Relaxed structures: Fm-3m Mg2Ge(111) on P42/mbc PdSe(100)

9 cells of Mg2Ge(111) on 2 of PdSe(100), with [1-10] along [01-1]; the film is strained by +4.4% and +0.0% in the plane and −0.8% along its normal. The learned potential PET-MAD placed the film on the substrate, for up to three pairs of terminations. DFT then relaxed up to 6 Å on each side of the interface, with the rest of the substrate held and the rest of the film rigid, and the same atoms of each slab alone.

The interface (Ge63Mg126Pd96Se96), relaxed in r2SCAN+rVV10:
381
Lattice="7.0256 11.6486 0 -7.0256 11.6486 0 0 0 60.48" pbc="T T F"
Se -1.776 7.223 6.953
Se 1.78 7.218 6.955
Se -1.776 18.871 6.953
Se 1.78 18.866 6.955
Pd 0.002 9.276 7.202
Pd 0.002 20.925 7.202
Pd -3.512 8.939 7.491
Pd 3.514 8.939 7.491
Se -1.681 3.899 7.749
Se 1.684 3.9 7.749
Se -1.681 15.547 7.749
Se 1.684 15.548 7.749
Pd -3.508 17.187 7.808
Pd 3.518 17.187 7.808
Se -5.185 10.659 7.889
Se -1.836 10.658 7.889
Se 1.841 10.659 7.889
Se 5.189 10.658 7.889
Pd -4.936 13.179 7.893
Pd -2.091 13.178 7.894
Pd 2.09 13.179 7.893
Pd 4.935 13.178 7.894
Pd 0.001 7.146 8.721
Pd 0.001 18.795 8.721
Pd 0 4.352 9.509
Pd 0 16.001 9.509
Se -5.246 12.785 10.255
Se -1.78 12.784 10.256
Se 1.779 12.785 10.255
Se 5.246 12.784 10.256
Se -1.631 7.891 10.399
Se 1.63 7.893 10.399
Pd -5.142 10.357 10.356
Pd -1.881 10.355 10.356
Pd 1.884 10.357 10.356
Pd 5.144 10.355 10.356
Se -1.631 19.539 10.399
Se 1.63 19.542 10.399
Pd -3.513 6.336 10.621
Pd 3.512 6.336 10.621
Pd -3.513 14.372 10.732
Pd 3.512 14.372 10.732
Se -1.899 4.541 11.124
Se 1.898 4.541 11.122
Se -1.899 16.189 11.124
Se 1.898 16.19 11.122
Pd 0 1.66 11.765
Pd 0 13.308 11.765
Pd 0 7.484 12.194
Pd 0 19.133 12.194
Se -5.094 10.368 12.828
Se -1.932 10.368 12.828
Se 1.932 10.368 12.828
Se 5.094 10.368 12.828
Pd -3.513 8.522 13.232
Pd 3.513 8.522 13.232
Pd -3.513 12.174 13.378
Pd 3.513 12.174 13.378
Pd -1.756 4.51 13.577
Pd 1.756 4.51 13.577
Se -5.444 13.712 13.611
Se -1.581 13.712 13.611
Se 1.581 13.712 13.611
Se 5.444 13.712 13.611
Pd -1.756 16.159 13.577
Pd 1.756 16.159 13.577
Se -1.756 6.948 13.767
Se 1.756 6.948 13.767
Se -1.756 18.597 13.767
Se 1.756 18.597 13.767
Pd 0 10.135 14.366
Pd 0 21.784 14.366
Pd 0 1.513 15.417
Pd 0 13.162 15.417
Se -1.756 4.7 16.015
Se 1.756 4.7 16.015
Se -1.756 16.349 16.015
Se 1.756 16.349 16.015
Pd -1.756 7.139 16.206
Pd 1.756 7.138 16.206
Se -5.444 9.585 16.172
Se -1.581 9.585 16.172
Se 1.581 9.585 16.172
Se 5.444 9.585 16.172
Pd -1.756 18.787 16.206
Pd 1.756 18.787 16.206
Pd -3.513 11.123 16.405
Pd 3.513 11.123 16.405
Pd -3.513 14.776 16.551
Pd 3.513 14.775 16.551
Se -5.094 12.929 16.955
Se -1.932 12.929 16.955
Se 1.932 12.929 16.955
Se 5.094 12.929 16.955
Pd 0 4.165 17.589
Pd 0 15.813 17.589
Pd 0 9.989 18.018
Pd 0 21.637 18.018
Se -1.932 7.105 18.652
Se 1.932 7.105 18.652
Se -1.932 18.754 18.652
Se 1.932 18.754 18.652
Pd -3.513 8.951 19.056
Pd 3.513 8.951 19.056
Pd -3.513 16.948 19.202
Pd 3.513 16.948 19.202
Se -1.581 3.761 19.435
Se 1.581 3.761 19.435
Pd -5.269 12.963 19.401
Pd -1.756 12.963 19.401
Pd 1.756 12.963 19.401
Pd 5.269 12.963 19.401
Se -1.581 15.41 19.435
Se 1.581 15.41 19.435
Se -5.269 10.525 19.592
Se -1.756 10.525 19.592
Se 1.756 10.525 19.592
Se 5.269 10.525 19.592
Pd 0 7.338 20.19
Pd 0 18.986 20.19
Pd 0 4.311 21.241
Pd 0 15.96 21.241
Se -5.269 12.773 21.84
Se -1.756 12.773 21.84
Se 1.756 12.773 21.84
Se 5.269 12.773 21.84
Se -1.581 7.888 21.996
Se 1.581 7.888 21.996
Pd -5.269 10.335 22.03
Pd -1.756 10.335 22.03
Pd 1.756 10.335 22.03
Pd 5.269 10.335 22.03
Se -1.581 19.536 21.996
Se 1.581 19.536 21.996
Pd -3.513 6.35 22.229
Pd 3.513 6.35 22.229
Pd -3.513 14.346 22.376
Pd 3.513 14.346 22.376
Se -1.932 4.544 22.779
Se 1.932 4.544 22.779
Se -1.932 16.192 22.779
Se 1.932 16.192 22.779
Pd 0 1.66 23.413
Pd 0 13.308 23.413
Pd -0.015 7.452 23.83
Pd 0.02 19.114 23.889
Se -5.107 10.312 24.474
Se -1.926 10.328 24.478
Se 1.921 10.357 24.463
Se 5.106 10.358 24.47
Pd 3.525 8.523 24.849
Pd -3.507 8.488 24.959
Pd -3.522 12.131 24.986
Pd 3.512 12.164 24.975
Pd 1.824 4.492 25.173
Se -5.44 13.683 25.222
Se -1.638 13.738 25.197
Se 1.644 13.728 25.232
Se 5.378 13.729 25.245
Pd -1.953 16.197 25.198
Pd -1.913 4.532 25.268
Se 1.799 6.916 25.282
Pd 1.939 16.158 25.282
Se -1.718 6.949 25.517
Se -1.774 18.612 25.456
Se 1.765 18.56 25.542
Pd 0.01 10.108 26.037
Pd -0.029 21.719 26.03
Pd -0.031 1.389 26.986
Pd -0.027 13.137 26.955
Se 1.502 4.588 27.581
Se -1.932 16.375 27.625
Pd 1.618 7.12 27.708
Se -1.843 4.675 27.754
Se -5.426 9.531 27.775
Se 1.661 9.547 27.779
Se -1.61 9.601 27.806
Pd -3.538 11.109 27.765
Pd 3.551 11.141 27.8
Se 1.765 16.247 27.809
Se 5.42 9.569 27.869
Pd -3.626 14.643 28.013
Pd -2.198 18.854 27.952
Pd -1.454 7.179 28.075
Pd 1.712 18.755 28.093
Se -5.214 12.8 28.521
Se -1.875 12.83 28.466
Se 1.816 12.751 28.61
Pd 3.53 14.746 28.739
Se 5.282 12.768 28.812
Pd -0.193 15.164 28.983
Mg -0.113 3.218 29.19
Mg 3.118 5.579 29.361
Mg -3.316 6.11 29.673
Mg -0.421 17.851 29.705
Pd 0.469 5.834 29.855
Mg -5.406 10.507 30.119
Mg -0.893 10.515 30.065
Mg 4.083 10.283 30.213
Mg 1.579 8.434 30.268
Mg -3.031 14.272 30.499
Ge -1.028 7.653 30.619
Ge 4.215 7.627 30.689
Mg 1.578 14.274 30.736
Ge 1.667 19.374 30.775
Ge 1.574 11.44 30.966
Ge 6.276 11.655 31.078
Ge 1.667 4.057 31.238
Ge -3.163 11.656 31.307
Ge -0.753 15.55 31.347
Ge 3.815 15.565 31.254
Mg -0.633 20.537 31.667
Mg -3.149 8.975 31.812
Mg -5.553 13.079 31.895
Mg -0.891 5.076 31.978
Mg 4.076 13.003 31.987
Mg -0.825 12.865 32.089
Mg -2.997 16.921 32.126
Mg 1.578 16.957 32.06
Mg -0.689 7.877 33.621
Mg 3.843 7.937 33.619
Mg 1.616 11.709 33.795
Mg 1.602 19.502 33.757
Mg 1.581 4.011 33.878
Mg -3.149 11.718 33.925
Mg 6.261 11.762 33.854
Mg 3.895 15.6 33.903
Mg -0.729 15.594 33.951
Ge -3.089 9.104 34.649
Ge 1.575 9.147 34.636
Ge -0.754 20.79 34.556
Ge -0.775 5.3 34.712
Ge -5.466 13.041 34.722
Ge 3.919 13.012 34.741
Ge -0.743 13.007 34.778
Ge 1.586 16.942 34.776
Ge -3.089 16.968 34.772
Mg -0.76 2.675 35.619
Mg -3.102 6.558 35.619
Mg 1.582 6.558 35.619
Mg -5.444 10.441 35.619
Mg -0.76 10.441 35.619
Mg 3.924 10.441 35.619
Mg -3.102 14.324 35.619
Mg 1.582 14.324 35.619
Mg -0.76 18.206 35.619
Mg -0.757 5.273 37.448
Mg -3.099 9.156 37.448
Mg 1.585 9.156 37.448
Mg -5.441 13.039 37.448
Mg -0.757 13.039 37.448
Mg 3.927 13.039 37.448
Mg -3.099 16.922 37.448
Mg 1.585 16.922 37.448
Mg -0.757 20.805 37.448
Ge -0.758 2.68 38.35
Ge -3.1 6.563 38.35
Ge 1.583 6.563 38.35
Ge -5.442 10.446 38.35
Ge -0.759 10.446 38.35
Ge 3.925 10.446 38.35
Ge -3.1 14.329 38.35
Ge 1.583 14.329 38.35
Ge -0.759 18.212 38.35
Mg 1.582 3.969 39.251
Mg -0.76 7.852 39.251
Mg 3.924 7.852 39.251
Mg -3.102 11.735 39.251
Mg 1.582 11.735 39.251
Mg 6.266 11.735 39.251
Mg -0.76 15.618 39.251
Mg 3.924 15.618 39.251
Mg 1.582 19.501 39.251
Mg -0.757 2.685 41.08
Mg -3.099 6.568 41.08
Mg 1.585 6.568 41.08
Mg -5.441 10.451 41.08
Mg -0.757 10.451 41.08
Mg 3.927 10.45 41.08
Mg -3.099 14.333 41.08
Mg 1.585 14.333 41.08
Mg -0.757 18.216 41.08
Ge 1.583 3.975 41.982
Ge -0.759 7.857 41.982
Ge 3.925 7.857 41.982
Ge -3.1 11.74 41.982
Ge 1.583 11.74 41.982
Ge 6.267 11.74 41.982
Ge -0.759 15.623 41.982
Ge 3.925 15.623 41.982
Ge 1.583 19.506 41.982
Mg -0.76 5.263 42.883
Mg -3.102 9.146 42.883
Mg 1.582 9.146 42.883
Mg -5.444 13.029 42.883
Mg -0.76 13.029 42.883
Mg 3.924 13.029 42.883
Mg -3.102 16.912 42.883
Mg 1.582 16.912 42.883
Mg -0.76 20.795 42.883
Mg 1.585 3.979 44.712
Mg -0.757 7.862 44.712
Mg 3.927 7.862 44.712
Mg -3.099 11.745 44.712
Mg 1.585 11.745 44.712
Mg 6.268 11.745 44.712
Mg -0.757 15.628 44.712
Mg 3.927 15.628 44.712
Mg 1.585 19.511 44.712
Ge -0.759 5.269 45.614
Ge -3.1 9.152 45.614
Ge 1.583 9.152 45.614
Ge -5.442 13.035 45.614
Ge -0.759 13.035 45.614
Ge 3.925 13.035 45.614
Ge -3.1 16.917 45.614
Ge 1.583 16.917 45.614
Ge -0.759 20.8 45.614
Mg -0.76 2.675 46.515
Mg -3.102 6.558 46.515
Mg 1.582 6.558 46.515
Mg -5.444 10.441 46.515
Mg -0.76 10.441 46.515
Mg 3.924 10.441 46.515
Mg -3.102 14.324 46.515
Mg 1.582 14.324 46.515
Mg -0.76 18.206 46.515
Mg -0.757 5.273 48.345
Mg -3.099 9.156 48.345
Mg 1.585 9.156 48.345
Mg -5.441 13.039 48.345
Mg -0.757 13.039 48.345
Mg 3.927 13.039 48.345
Mg -3.099 16.922 48.345
Mg 1.585 16.922 48.345
Mg -0.757 20.805 48.345
Ge -0.76 2.68 49.229
Ge -3.102 6.563 49.229
Ge 1.582 6.563 49.229
Ge -5.443 10.446 49.229
Ge -0.76 10.446 49.229
Ge 3.924 10.446 49.229
Ge -3.102 14.329 49.229
Ge 1.582 14.329 49.229
Ge -0.76 18.212 49.229
Mg 1.584 3.972 50.159
Mg -0.758 7.854 50.159
Mg 3.926 7.854 50.159
Mg -3.1 11.737 50.159
Mg 1.584 11.737 50.159
Mg 6.267 11.737 50.159
Mg -0.758 15.62 50.159
Mg 3.926 15.62 50.159
Mg 1.584 19.503 50.159
Mg -0.755 2.697 51.949
Mg -3.096 6.58 51.949
Mg 1.587 6.58 51.949
Mg -5.438 10.463 51.949
Mg -0.755 10.463 51.949
Mg 3.929 10.463 51.949
Mg -3.096 14.346 51.949
Mg 1.587 14.346 51.949
Mg -0.755 18.229 51.949
Ge 1.582 4.002 52.941
Ge -0.76 7.884 52.941
Ge 3.924 7.884 52.941
Ge -3.102 11.767 52.941
Ge 1.582 11.767 52.941
Ge 6.265 11.767 52.941
Ge -0.76 15.65 52.941
Ge 3.924 15.65 52.941
Ge 1.582 19.533 52.941
Mg -0.76 5.291 53.582
Mg -3.102 9.174 53.582
Mg 1.582 9.174 53.582
Mg -5.444 13.057 53.582
Mg -0.76 13.057 53.582
Mg 3.924 13.057 53.582
Mg -3.102 16.94 53.582
Mg 1.582 16.94 53.582
Mg -0.76 20.823 53.582
